Relaxed structures from a DFT study of interstitial W in HfZrO4 (P21)

They can include metastable forms and reference structures, such as a clean host or a free molecule. Learned potentials proposed many of the starting structures, and made any amorphous part.

A periodic cell (Hf16O64WZr16, charge +6), relaxed in HSE06:
97
Lattice="-0.0046 0 10.5321 10.0993 0 5.2652 -0.0023 10.1551 5.266" pbc="T T T"
Zr 1.21 2.263 2.649
O 4.787 1.284 3.429
O 2.693 3.278 3.474
O 2.425 0.754 4.019
O 5.2 3.504 4.585
O 2.357 6.293 4.582
Hf 3.655 2.074 5.063
Hf 1.033 4.995 5.534
O 2.844 3.885 5.858
O 4.716 5.913 5.852
O 5.062 1.07 6.183
O 2.498 8.735 6.185
O 10.067 1.202 6.406
O 7.835 3.534 6.483
O 2.467 1.146 6.629
O 7.58 0.971 6.741
O 0.083 3.715 6.951
O 5.427 3.874 7.2
O 2.135 5.931 7.197
Zr 3.745 9.962 7.702
Zr 6.433 2.294 7.835
Zr 3.777 4.899 7.758
Zr 1.113 7.496 7.843
Zr 1.161 2.252 7.93
Zr 6.395 7.542 7.926
Zr 8.893 4.873 8.014
O 2.68 3.36 8.611
O 4.865 6.446 8.604
O 4.85 1.403 8.699
O 2.692 8.4 8.704
O 10 1.1 9.057
O 7.521 3.66 9.108
O 0.03 6.13 9.108
O 10.074 6.166 9.109
O 7.684 8.748 9.062
O 5.154 8.959 9.248
O 2.394 0.843 9.25
O 7.49 1.113 9.41
O 0.052 8.679 9.418
O 7.56 6.266 9.512
O 10.071 3.633 9.585
O 4.801 3.949 10.068
O 2.755 5.849 10.068
Hf 3.662 2.088 10.215
Hf 3.887 7.712 10.211
Hf 8.904 7.555 10.443
Hf 8.782 2.326 10.52
Hf 0.949 4.889 10.58
Hf 6.604 4.899 10.58
Hf 6.394 9.895 10.615
Hf 1.153 9.976 10.616
O 2.514 3.549 11.215
O 5.043 6.252 11.211
O 5.037 1.148 11.405
O 2.517 8.653 11.406
W 3.779 4.9 11.538
O 10.028 1.125 11.673
O 7.565 3.533 11.725
O -0.001 6.266 11.723
O 9.822 6.262 11.748
O 7.589 8.594 11.674
O 2.484 1.115 11.894
O 5.071 8.687 11.895
O 10.078 8.825 12.014
O 7.51 1.04 12.091
O 0.043 8.76 12.101
O 0.234 3.821 12.259
O 7.323 5.976 12.252
O 2.637 5.765 12.65
O 4.921 4.039 12.652
Zr 3.805 9.987 12.969
Zr 6.344 7.525 13.176
Zr 8.823 9.971 13.217
Zr 6.306 2.36 13.266
Zr 8.762 4.914 13.279
Zr 1.238 7.433 13.271
O 4.855 6.524 14.004
O 2.757 8.518 13.966
O 9.961 1.047 14.326
O 7.639 8.695 14.326
O 7.571 3.628 14.375
Zr 3.774 4.897 14.575
O 5.118 9.049 14.552
O 7.374 1.129 14.672
O 0.168 8.664 14.68
O 10.086 3.525 14.784
O 7.577 6.162 14.842
Hf 3.893 7.725 15.597
Hf 8.742 2.236 15.71
Hf 8.859 7.458 15.794
Hf 6.394 9.971 15.88
Hf 1.155 10.054 15.882
Hf 6.522 4.797 16.063
O 7.621 8.673 16.94
O 5.087 8.653 17.161
O 7.485 6.091 17.469
Zr 8.821 9.975 18.366

A periodic cell (Hf16O64WZr16, charge +6), relaxed in DD-RSH-CAM:
97
Lattice="-0.0046 0 10.5321 10.0993 0 5.2652 -0.0023 10.1551 5.266" pbc="T T T"
Zr 1.134 2.437 2.53
O 2.702 3.151 3.521
O 0.046 1.195 3.745
O 4.999 1.25 3.734
O 0.196 6.27 3.77
O 2.625 0.598 4.203
O 0.027 3.73 4.151
O 5.01 3.648 4.827
O 2.591 6.095 4.771
Hf 3.594 2.077 5.233
Hf 1.012 5.041 5.531
O 2.353 3.499 6.058
O 2.319 8.572 6.073
O 7.583 3.414 6.325
O 4.888 6.265 6.342
O 5.025 1.173 6.415
O 9.999 1.24 6.38
O 7.468 0.82 6.842
O 2.439 0.97 6.758
O 7.422 6.025 7.105
O 2.114 5.817 7.29
O 5.287 3.867 7.351
Zr 1.204 2.474 7.695
Zr 1.167 7.563 7.7
Zr 6.242 7.616 7.693
Zr 6.461 2.319 7.826
Zr 3.812 10.118 7.852
Zr 3.83 5.008 8.037
Zr 8.947 5.046 8.04
O 2.833 8.325 8.571
O 2.732 3.274 8.703
O 7.824 8.536 8.673
O 5.132 6.357 8.932
O 0.053 1.205 8.995
O 5.05 1.313 9.024
O 7.578 3.643 9.001
O 0.095 6.265 9.061
O 5.22 8.931 9.186
O 0.123 8.794 9.278
O 2.611 0.66 9.403
O 7.646 1.028 9.44
O 0.009 3.698 9.353
O 7.925 6.045 9.644
O 2.816 5.82 10.015
O 4.731 3.994 10.093
Hf 3.905 7.742 10.201
Hf 3.606 2.103 10.309
Hf 8.927 7.652 10.32
Hf 8.852 2.453 10.431
Hf 0.925 5.006 10.516
Hf 6.6 4.952 10.519
Hf 6.261 0.003 10.586
Hf 1.125 9.991 10.61
Hf 6.279 10.076 10.577
O 2.425 3.573 11.275
O 2.275 8.386 11.278
O 7.329 8.452 11.277
O 4.991 6.295 11.397
O 7.304 3.345 11.493
W 3.767 4.906 11.52
O 10.005 1.191 11.619
O 4.986 1.299 11.641
O 9.852 6.349 11.712
O 4.911 8.782 11.832
O 9.967 8.867 11.881
O 2.424 1.09 11.975
O 9.919 3.739 12.04
O 0.025 3.808 12.024
O 7.43 0.865 12.154
O 7.249 5.874 12.296
O 2.618 5.755 12.642
O 4.825 3.989 12.653
Zr 1.227 7.59 13.048
Zr 6.251 7.562 12.982
Zr 6.388 2.284 13.159
Zr 3.89 10.056 13.155
Zr 8.899 10.051 13.209
Zr 8.768 5.04 13.329
O 2.874 8.366 13.86
O 7.839 8.413 13.901
O 7.624 3.508 14.153
O 5.111 6.346 14.282
Zr 3.778 4.833 14.411
O 0.197 8.823 14.518
O 5.24 8.933 14.489
O 7.602 1.02 14.705
O 7.808 5.918 15.029
Hf 8.832 2.408 15.619
Hf 8.867 7.565 15.636
Hf 3.917 7.703 15.623
Hf 1.128 10.081 15.876
Hf 6.4 4.948 16.187
O 7.343 8.533 16.527
O 10.062 6.317 16.955
O 4.932 8.882 17.114
O 9.986 8.814 17.21
Zr 8.919 10.078 18.447

A periodic cell (Hf16O64WZr16, charge +5, net moment 1 μB), relaxed in DD-RSH-CAM:
97
Lattice="-0.0046 0 10.5321 10.0993 0 5.2652 -0.0023 10.1551 5.266" pbc="T T T"
Zr 1.134 2.452 2.519
O 2.684 3.159 3.538
O 5.025 1.274 3.741
O 0.07 1.208 3.75
O 0.189 6.283 3.789
O 0.036 3.743 4.146
O 2.654 0.614 4.234
O 2.666 6.02 4.741
O 4.941 3.717 4.783
Hf 3.595 2.136 5.239
Hf 1.058 5.043 5.521
O 2.284 8.518 6.042
O 2.279 3.441 6.096
O 7.529 3.396 6.279
O 5.016 1.192 6.408
O 9.986 1.242 6.393
O 4.898 6.307 6.393
O 2.434 0.955 6.787
O 7.439 0.801 6.892
O 7.369 5.992 7.138
O 5.255 3.865 7.303
O 2.136 5.823 7.268
Zr 1.204 2.49 7.705
Zr 1.176 7.568 7.7
Zr 6.224 7.613 7.698
Zr 6.447 2.337 7.819
Zr 3.836 10.147 7.875
Zr 3.836 5.015 8.047
Zr 8.923 5.067 8.059
O 2.837 8.354 8.564
O 2.761 3.251 8.694
O 7.84 8.505 8.663
O 0.07 1.21 9.013
O 5.061 1.298 9.017
O 7.577 3.634 8.989
O 5.11 6.38 8.956
O 0.115 6.287 9.083
O 5.225 8.946 9.195
O 0.125 8.815 9.284
O 2.633 0.624 9.434
O 0.044 3.73 9.38
O 7.672 1.014 9.474
O 7.915 6.024 9.685
O 4.779 3.963 10.03
O 2.78 5.853 9.961
Hf 3.903 7.753 10.2
Hf 3.62 2.091 10.306
Hf 8.931 7.644 10.325
Hf 8.89 2.456 10.421
Hf 6.601 4.911 10.572
Hf 0.924 5.057 10.589
Hf 1.136 10.008 10.625
Hf 6.282 10.096 10.586
O 2.422 3.544 11.26
O 2.273 8.397 11.268
O 7.324 8.448 11.273
W 3.752 4.901 11.418
O 4.964 6.301 11.433
O 7.362 3.319 11.481
O 9.997 1.198 11.633
O 4.98 1.28 11.634
O 9.877 6.349 11.716
O 4.911 8.791 11.833
O 9.96 8.87 11.895
O 2.417 1.072 11.997
O 9.922 3.757 12.048
O 7.397 0.833 12.195
O 7.257 5.869 12.325
O 2.424 5.754 12.537
O 4.942 3.921 12.569
Zr 1.241 7.561 13.027
Zr 6.256 7.57 12.98
Zr 6.363 2.333 13.122
Zr 3.885 10.049 13.155
Zr 8.906 10.064 13.224
Zr 8.803 5.048 13.345
O 2.889 8.332 13.846
O 7.842 8.413 13.898
O 7.661 3.487 14.123
Zr 3.808 4.856 14.151
O 5.182 6.345 14.338
O 0.193 8.826 14.529
O 5.239 8.922 14.494
O 7.648 0.99 14.755
O 7.835 5.902 15.055
Hf 8.845 2.435 15.615
Hf 8.864 7.581 15.633
Hf 3.915 7.675 15.63
Hf 1.119 10.075 15.882
Hf 6.261 10.146 15.859
Hf 6.343 4.975 16.165
O 7.324 8.509 16.524
O 9.969 6.332 16.98
O 4.913 8.889 17.121
O 9.989 8.824 17.21
O 10.091 3.812 17.301
Zr 8.918 10.08 18.471

A periodic cell (Hf16O64WZr16, charge +3, net moment 1 μB), relaxed in DD-RSH-CAM:
97
Lattice="-0.0046 0 10.5321 10.0993 0 5.2652 -0.0023 10.1551 5.266" pbc="T T T"
O 0.084 1.215 0.862
O 2.243 0.686 1.93
Zr 1.249 2.466 2.503
O 2.873 3.286 3.378
O 0.081 1.252 3.681
O 5.206 1.275 3.847
O 0.142 6.382 3.889
O 0.179 3.824 3.98
O 7.739 0.619 4.404
O 2.811 0.82 4.549
Hf 3.881 2.545 5.107
Hf 1.133 5.114 5.418
O 2.219 3.375 5.944
O 7.168 3.391 6.031
O 2.277 8.166 6.178
O 4.925 1.255 6.486
O 4.837 6.322 6.487
O 4.812 3.782 6.746
O 7.517 1.013 6.916
O 2.207 0.793 7.156
O 2.128 5.751 7.22
O 7.223 5.853 7.17
Zr 1.112 2.553 7.483
Zr 6.216 2.573 7.733
Zr 6.208 7.59 7.778
Zr 1.181 7.537 7.874
Zr 3.828 0.011 8.036
Zr 3.806 5.065 8.08
Zr 8.876 5.114 8.095
Zr 3.867 10.149 8.106
O 7.901 3.351 8.577
O 7.868 8.319 8.645
O 2.741 3.265 8.795
O 2.772 8.448 8.76
O 5.118 1.267 9.089
O 5.163 6.336 9.119
O 0.322 3.94 9.203
O 0.086 6.367 9.198
O 5.258 3.831 9.32
O 0.099 8.876 9.41
O 5.188 8.864 9.388
O 7.771 0.808 9.683
O 7.882 5.848 9.788
O 2.765 5.945 9.772
O 2.586 1.024 9.903
W 1.218 2.475 10.176
Hf 8.883 2.539 10.278
Hf 4.075 2.6 10.418
Hf 3.843 7.598 10.403
Hf 8.86 7.604 10.41
Hf 6.245 5.089 10.725
Hf 1.216 10.09 10.672
Hf 6.15 10.098 10.706
Hf 1.146 5.268 10.754
O 7.242 3.294 11.238
O 2.458 3.514 11.38
O 2.242 8.411 11.403
O 7.262 8.439 11.354
O 9.956 1.245 11.535
O 4.894 1.261 11.726
O -0.003 3.65 11.693
O 4.872 6.345 11.739
O 9.825 3.82 11.842
O 9.893 6.355 11.78
O 4.952 3.821 11.986
O 4.853 8.886 12.033
O 9.996 8.857 12.04
O 7.266 0.795 12.363
O 7.25 5.845 12.431
O 2.192 5.956 12.454
Zr 6.266 2.534 13.015
Zr 6.209 7.58 13.044
Zr 1.153 7.663 13.09
Zr 3.822 5.05 13.33
Zr 8.86 10.079 13.342
Zr 8.888 5.056 13.352
O 7.888 3.291 13.98
O 7.833 8.413 13.955
O 10.027 1.433 14.148
O 2.628 8.659 14.199
O 5.158 6.347 14.371
O 5.196 3.829 14.626
O 5.163 8.881 14.613
O 0.056 8.922 14.662
O 2.79 5.893 15.035
O 7.811 5.894 15.049
Hf 8.564 2.237 15.736
Hf 3.911 7.556 15.658
Hf 8.846 7.611 15.684
Hf 6.195 5.094 15.972
Hf 1.34 9.744 16.003
Hf 6.213 10.125 15.972
O 7.235 8.422 16.574
O 9.857 6.346 17.08
O 4.86 8.873 17.264
O 9.938 8.863 17.277
Zr 8.85 10.119 18.523

A periodic cell (Hf16O64WZr16, charge +2), relaxed in DD-RSH-CAM:
97
Lattice="-0.0046 0 10.5321 10.0993 0 5.2652 -0.0023 10.1551 5.266" pbc="T T T"
O 2.226 0.759 1.891
Zr 1.257 2.485 2.584
O 2.85 3.349 3.47
O 0.118 1.236 3.777
O 5.182 1.28 3.843
O 0.149 6.339 3.827
O 0.177 3.804 4.047
O 2.779 0.845 4.513
O 7.787 0.761 4.465
Hf 3.88 2.553 5.132
Hf 1.168 5.097 5.418
O 2.235 3.37 6.037
O 7.229 3.365 6.019
O 2.248 8.296 6.09
O 10.029 1.252 6.274
O 4.892 1.264 6.471
O 4.855 6.337 6.467
O 4.848 3.793 6.747
O 2.215 0.801 7.148
O 7.312 0.822 7.097
O 2.176 5.809 7.192
O 7.251 5.845 7.162
Zr 1.125 2.537 7.583
Zr 6.239 2.543 7.733
Zr 1.195 7.573 7.812
Zr 6.217 7.602 7.751
Zr 8.918 5.066 8.039
Zr 3.842 0.022 8.053
Zr 3.837 5.091 8.081
Zr 3.855 10.149 8.08
O 7.936 3.292 8.567
O 7.86 8.361 8.642
O 2.81 8.431 8.69
O 2.683 3.357 8.877
O 0.079 1.293 9.003
O 5.178 1.281 9.1
O 0.139 6.321 9.13
O 5.196 6.353 9.098
O 0.117 3.769 9.308
O 5.248 3.839 9.32
O 0.135 8.855 9.382
O 5.193 8.892 9.368
O 7.843 0.769 9.764
O 7.899 5.816 9.76
O 2.818 5.947 9.771
O 2.693 0.976 9.857
W 1.278 2.433 10.329
Hf 8.888 2.532 10.323
Hf 4.062 2.59 10.416
Hf 3.861 7.631 10.393
Hf 8.859 7.563 10.38
Hf 6.253 5.091 10.708
Hf 1.216 5.197 10.731
Hf 1.184 10.123 10.675
Hf 6.19 10.133 10.707
O 7.244 3.289 11.215
O 2.223 8.424 11.32
O 7.245 8.401 11.284
O 2.522 3.535 11.497
O 9.934 1.261 11.638
O 4.893 1.26 11.729
O 9.927 6.348 11.732
O 4.889 6.355 11.715
O 0.048 3.711 11.814
O 9.871 3.819 11.903
O 4.982 3.832 11.999
O 4.86 8.899 12.012
O 9.958 8.858 12.018
O 7.253 0.759 12.406
O 7.279 5.875 12.396
O 2.222 5.968 12.426
Zr 6.232 2.513 13.015
Zr 1.169 7.647 13.043
Zr 6.213 7.61 13.017
Zr 3.83 5.057 13.319
Zr 8.893 5.083 13.31
Zr 8.873 10.115 13.335
O 7.841 3.334 13.878
O 7.867 8.389 13.917
O 2.725 8.551 14.037
O 5.173 6.354 14.349
O 5.206 3.821 14.639
O 0.078 8.855 14.636
O 5.181 8.896 14.613
O 2.8 5.9 15.041
O 7.84 5.865 15.041
Hf 8.713 2.465 15.576
Hf 3.882 7.592 15.639
Hf 8.878 7.593 15.65
Hf 6.204 5.094 15.967
Hf 1.187 9.901 15.988
Hf 6.234 10.122 15.97
O 7.249 8.39 16.541
O 9.901 6.33 17.013
O 4.874 8.882 17.25
O 9.926 8.874 17.258
Zr 8.865 10.112 18.561

A periodic cell (Hf16O64WZr16, charge +1, net moment 1 μB), relaxed in DD-RSH-CAM:
97
Lattice="-0.0046 0 10.5321 10.0993 0 5.2652 -0.0023 10.1551 5.266" pbc="T T T"
O 2.217 0.809 1.927
Zr 1.018 2.546 2.52
O 5.023 1.343 3.539
O 2.621 3.542 3.485
O 0.162 6.33 3.834
O 0.141 1.24 3.855
O 0.092 3.813 4.11
O 2.807 0.737 4.555
O 2.835 5.933 4.577
Hf 3.844 2.503 5.115
Hf 1.214 5.039 5.428
O 2.191 3.286 6.003
O 7.267 3.312 5.982
O 2.285 8.473 6.088
O 4.944 1.235 6.297
O 9.902 1.258 6.458
O 4.887 6.343 6.486
O 4.878 3.788 6.724
O 7.282 0.726 7.15
O 2.207 0.783 7.159
O 2.209 5.837 7.167
O 7.251 5.83 7.184
Zr 1.157 2.538 7.731
Zr 6.263 2.523 7.687
Zr 1.171 7.578 7.746
Zr 6.276 7.583 7.766
Zr 3.884 5.1 8.055
Zr 8.896 5.07 8.076
Zr 3.823 9.922 8.116
O 7.909 3.27 8.603
O 2.801 3.357 8.562
O 2.815 8.232 8.724
O 7.899 8.395 8.678
O 5.159 1.225 8.884
O 0.134 1.253 9.111
O 0.188 6.328 9.119
O 5.234 6.348 9.132
O 5.263 3.803 9.32
O 0.204 3.791 9.371
O 0.178 8.865 9.364
O 5.202 8.878 9.402
O 2.792 0.727 9.734
O 7.868 0.774 9.767
O 2.878 5.788 9.84
O 7.876 5.851 9.805
Hf 3.864 2.445 10.079
Hf 8.908 2.514 10.372
Hf 3.868 7.551 10.435
Hf 8.949 7.577 10.378
Hf 1.216 5.053 10.724
Hf 6.242 5.06 10.714
Hf 1.178 10.136 10.72
Hf 6.311 10.067 10.731
O 2.293 3.284 11.323
O 7.306 3.331 11.257
O 2.261 8.423 11.332
O 7.318 8.37 11.306
O 5.008 1.313 11.476
O 9.926 1.26 11.729
O 9.962 6.335 11.722
O 4.913 6.33 11.765
O 9.938 3.809 11.989
O 4.938 8.837 11.999
O 9.958 8.873 11.976
O 4.978 3.833 12.1
O 7.316 0.741 12.387
O 7.289 5.845 12.441
O 2.237 5.88 12.422
W 3.645 2.334 12.68
Zr 6.405 2.492 12.986
Zr 1.197 7.593 13.026
Zr 6.274 7.586 13.044
Zr 3.826 10.067 13.245
Zr 8.94 5.089 13.343
Zr 8.912 10.119 13.339
Zr 3.872 5.166 13.406
O 7.937 3.354 13.927
O 2.861 8.345 13.93
O 7.913 8.371 13.932
O 5.248 6.363 14.417
O 0.186 8.872 14.64
O 5.222 8.877 14.627
O 5.151 3.825 14.681
O 7.791 0.847 14.994
O 7.896 5.846 15.085
Hf 8.918 2.545 15.631
Hf 3.883 7.64 15.678
Hf 8.941 7.582 15.659
Hf 6.28 10.092 15.931
Hf 6.223 5.063 15.973
Hf 1.168 10.147 15.973
O 7.299 8.363 16.559
O 9.96 6.336 16.999
O 9.909 3.823 17.212
O 4.945 8.867 17.26
O 9.953 8.867 17.265
Zr 8.934 10.132 18.595

A periodic cell (Hf16O64WZr16), relaxed in DD-RSH-CAM:
97
Lattice="-0.0046 0 10.5321 10.0993 0 5.2652 -0.0023 10.1551 5.266" pbc="T T T"
O 2.206 0.791 1.886
Zr 1.055 2.516 2.542
O 5.022 1.361 3.528
O 2.588 3.577 3.492
O 0.164 6.32 3.826
O 0.147 1.222 3.877
O 0.072 3.811 4.13
O 2.809 0.701 4.587
O 2.837 5.938 4.59
Hf 3.846 2.498 5.07
Hf 1.225 5.027 5.416
O 2.192 3.262 5.991
O 7.28 3.325 5.997
O 2.266 8.451 6.068
O 4.946 1.25 6.279
O 9.885 1.246 6.463
O 4.886 6.359 6.494
O 4.878 3.801 6.718
O 7.274 0.723 7.158
O 2.19 0.768 7.169
O 2.207 5.823 7.169
O 7.253 5.843 7.195
Zr 1.161 2.536 7.734
Zr 6.253 2.532 7.682
Zr 1.178 7.574 7.74
Zr 6.26 7.605 7.768
Zr 3.887 5.102 8.054
Zr 8.897 5.054 8.074
Zr 3.802 9.971 8.136
O 2.802 3.36 8.544
O 7.902 3.261 8.607
O 2.813 8.228 8.714
O 7.889 8.402 8.682
O 5.161 1.221 8.871
O 0.136 1.253 9.118
O 0.187 6.328 9.113
O 5.235 6.355 9.127
O 5.267 3.807 9.31
O 0.208 3.791 9.373
O 0.172 8.858 9.368
O 5.202 8.887 9.405
O 2.791 0.719 9.727
O 7.869 0.768 9.773
O 2.883 5.788 9.838
O 7.883 5.851 9.805
Hf 3.859 2.44 10.074
Hf 8.905 2.51 10.378
Hf 3.867 7.556 10.428
Hf 8.947 7.57 10.378
Hf 1.222 5.048 10.734
Hf 6.242 5.067 10.717
Hf 1.162 10.126 10.731
Hf 6.315 10.067 10.735
O 2.283 3.292 11.289
O 7.325 3.344 11.265
O 2.25 8.408 11.329
O 7.318 8.37 11.307
O 5.026 1.33 11.457
O 9.916 1.256 11.741
O 9.969 6.328 11.711
O 4.928 6.356 11.748
O 9.949 3.804 12
O 4.935 8.849 12
O 9.953 8.866 11.981
O 5.022 3.871 12.072
O 7.31 0.743 12.399
O 2.243 5.874 12.418
O 7.301 5.854 12.444
W 3.645 2.364 12.627
Zr 6.388 2.52 12.995
Zr 1.203 7.579 13.026
Zr 6.26 7.579 13.048
Zr 3.821 10.07 13.244
Zr 8.945 5.083 13.342
Zr 8.91 10.118 13.341
Zr 3.877 5.092 13.402
O 7.943 3.357 13.939
O 2.858 8.35 13.924
O 7.907 8.368 13.933
O 5.261 6.354 14.425
O 0.178 8.862 14.639
O 5.22 8.878 14.626
O 5.196 3.826 14.705
O 7.797 0.846 15.008
O 7.907 5.844 15.092
Hf 8.928 2.552 15.645
Hf 3.879 7.636 15.67
Hf 8.938 7.579 15.66
Hf 6.274 10.096 15.937
Hf 6.227 5.082 15.981
Hf 1.162 10.145 15.975
O 7.292 8.361 16.56
O 9.958 6.334 16.998
O 9.922 3.818 17.22
O 4.93 8.89 17.264
O 9.946 8.862 17.27
Zr 8.924 10.136 18.602

A periodic cell (Hf16O64WZr16, charge +4), relaxed in DD-RSH-CAM:
97
Lattice="-0.0046 0 10.5321 10.0993 0 5.2652 -0.0023 10.1551 5.266" pbc="T T T"
O 0.172 1.257 0.761
O 2.252 0.685 1.919
Zr 1.226 2.465 2.499
O 2.878 3.267 3.316
O 0.045 1.254 3.612
O 5.212 1.275 3.836
O 0.142 6.392 3.92
O 0.18 3.822 3.978
O 7.737 0.629 4.402
O 2.81 0.832 4.542
Hf 3.896 2.543 5.085
Hf 1.128 5.125 5.425
O 2.23 3.38 5.895
O 7.151 3.386 6.03
O 2.288 8.123 6.219
O 4.937 1.249 6.477
O 4.829 6.316 6.511
O 4.81 3.779 6.739
O 7.549 1.028 6.9
O 2.215 0.753 7.137
O 2.114 5.726 7.236
O 7.217 5.858 7.176
Zr 1.151 2.513 7.405
Zr 6.218 2.573 7.729
Zr 6.206 7.592 7.793
Zr 1.178 7.52 7.901
Zr 3.809 5.062 8.07
Zr 8.863 5.125 8.118
Zr 3.864 10.151 8.111
O 7.892 3.363 8.582
O 2.782 3.198 8.737
O 7.864 8.333 8.664
O 2.739 8.477 8.804
O 5.092 1.265 9.088
O 5.157 6.334 9.135
O 0.435 3.959 9.233
O 0.077 6.356 9.228
O 5.274 3.832 9.312
O 0.072 8.862 9.421
O 5.185 8.858 9.388
O 7.745 0.815 9.674
O 2.753 5.947 9.771
O 7.876 5.868 9.801
O 2.504 1.046 9.881
W 1.246 2.486 10.077
Hf 8.877 2.534 10.267
Hf 4.11 2.608 10.408
Hf 3.846 7.588 10.404
Hf 8.862 7.621 10.423
Hf 6.243 5.095 10.728
Hf 1.242 10.038 10.652
Hf 6.153 10.09 10.696
Hf 1.137 5.324 10.799
O 7.247 3.306 11.246
O 2.409 3.514 11.266
O 2.241 8.374 11.434
O 7.278 8.463 11.391
O 9.989 1.231 11.473
O 4.899 1.265 11.719
O 4.868 6.342 11.76
O 9.88 6.363 11.807
O 9.838 3.811 11.852
O 4.934 3.819 11.969
O 4.85 8.878 12.027
O 10.008 8.878 12.051
O 7.28 0.813 12.355
O 7.248 5.843 12.444
O 2.18 5.936 12.481
Zr 6.275 2.543 13.007
Zr 6.196 7.578 13.054
Zr 1.144 7.675 13.127
Zr 3.829 5.056 13.343
Zr 3.841 10.146 13.288
Zr 8.876 5.067 13.351
Zr 8.817 10.043 13.36
O 7.913 3.299 13.996
O 7.809 8.394 13.99
O 9.998 1.504 14.103
O 2.623 8.677 14.252
O 5.167 6.345 14.393
O 5.203 3.831 14.609
O 5.162 8.878 14.61
O 0.059 8.945 14.675
O 2.797 5.89 15.042
O 7.815 5.881 15.064
Hf 8.541 2.24 15.749
Hf 3.919 7.547 15.672
Hf 8.826 7.601 15.71
Hf 6.19 5.096 15.982
Hf 1.366 9.699 16.034
Hf 6.208 10.12 15.979
O 7.234 8.434 16.604
O 10.072 3.651 16.942
O 9.843 6.368 17.123
O 4.853 8.873 17.267
O 9.946 8.869 17.295
Zr 8.851 10.124 18.521

A periodic cell (Hf16O64WZr16, charge +6), relaxed in DD-RSH-CAM:
97
Lattice="-0.0046 0 10.5321 10.0993 0 5.2652 -0.0023 10.1551 5.266" pbc="T T T"
Zr 1.222 2.253 2.638
O 4.785 1.286 3.428
O 2.674 3.289 3.491
O 2.418 0.772 4.023
O 5.194 3.508 4.577
O 2.357 6.289 4.574
Hf 3.657 2.078 5.066
Hf 1.036 4.994 5.536
O 4.712 5.904 5.837
O 2.853 3.898 5.859
O 5.056 1.057 6.178
O 2.518 8.754 6.187
O 10.072 1.191 6.388
O 7.835 3.535 6.475
O 2.467 1.147 6.636
O 7.577 0.971 6.752
O 0.09 3.722 6.96
O 5.427 3.869 7.194
O 2.142 5.948 7.194
Zr 3.775 4.898 7.735
Zr 3.743 9.96 7.704
Zr 6.43 2.295 7.836
Zr 1.168 2.249 7.926
Zr 1.105 7.487 7.859
Zr 6.395 7.54 7.923
Zr 8.9 4.86 8.015
O 2.681 3.367 8.603
O 4.862 6.449 8.587
O 4.849 1.401 8.691
O 2.68 8.413 8.714
O 9.997 1.109 9.038
O 7.519 3.659 9.101
O 0.026 6.123 9.109
O 10.068 6.166 9.105
O 7.687 8.746 9.052
O 2.385 0.864 9.259
O 5.154 8.947 9.252
O 7.487 1.113 9.416
O 0.042 8.675 9.439
O 7.553 6.272 9.508
O 10.047 3.648 9.598
O 4.802 3.945 10.088
O 2.75 5.855 10.089
Hf 3.671 2.093 10.209
Hf 3.885 7.705 10.206
Hf 8.78 2.32 10.518
Hf 8.894 7.547 10.454
Hf 0.95 4.884 10.581
Hf 6.603 4.9 10.573
Hf 6.393 9.897 10.612
Hf 1.161 9.971 10.614
O 2.527 3.562 11.211
O 5.035 6.238 11.202
O 5.034 1.14 11.399
O 2.552 8.689 11.404
W 3.779 4.904 11.54
O 10.029 1.119 11.659
O 7.569 3.54 11.721
O 0.002 6.261 11.722
O 9.833 6.26 11.747
O 7.599 8.607 11.67
O 2.485 1.113 11.905
O 5.081 8.687 11.902
O 10.09 8.824 12.038
O 7.509 1.036 12.098
O 0.06 8.762 12.122
O 7.336 5.985 12.239
O 0.232 3.815 12.262
O 2.653 5.761 12.65
O 4.9 4.048 12.653
Zr 3.802 9.975 12.965
Zr 6.344 7.521 13.17
Zr 8.821 9.968 13.214
Zr 6.308 2.354 13.268
Zr 8.758 4.908 13.276
Zr 1.23 7.424 13.289
O 4.858 6.53 14.004
O 2.74 8.527 13.977
O 9.958 1.047 14.31
O 7.635 8.689 14.315
O 7.572 3.624 14.365
Zr 3.776 4.903 14.571
O 5.11 9.045 14.557
O 7.365 1.138 14.681
O 0.164 8.65 14.701
O 10.084 3.521 14.79
O 7.577 6.157 14.839
Hf 3.889 7.725 15.597
Hf 8.748 2.231 15.711
Hf 8.85 7.446 15.803
Hf 1.162 10.044 15.875
Hf 6.39 9.969 15.877
Hf 6.52 4.793 16.063
O 7.629 8.677 16.936
O 5.088 8.656 17.162
O 7.489 6.091 17.464
Zr 8.827 9.973 18.365
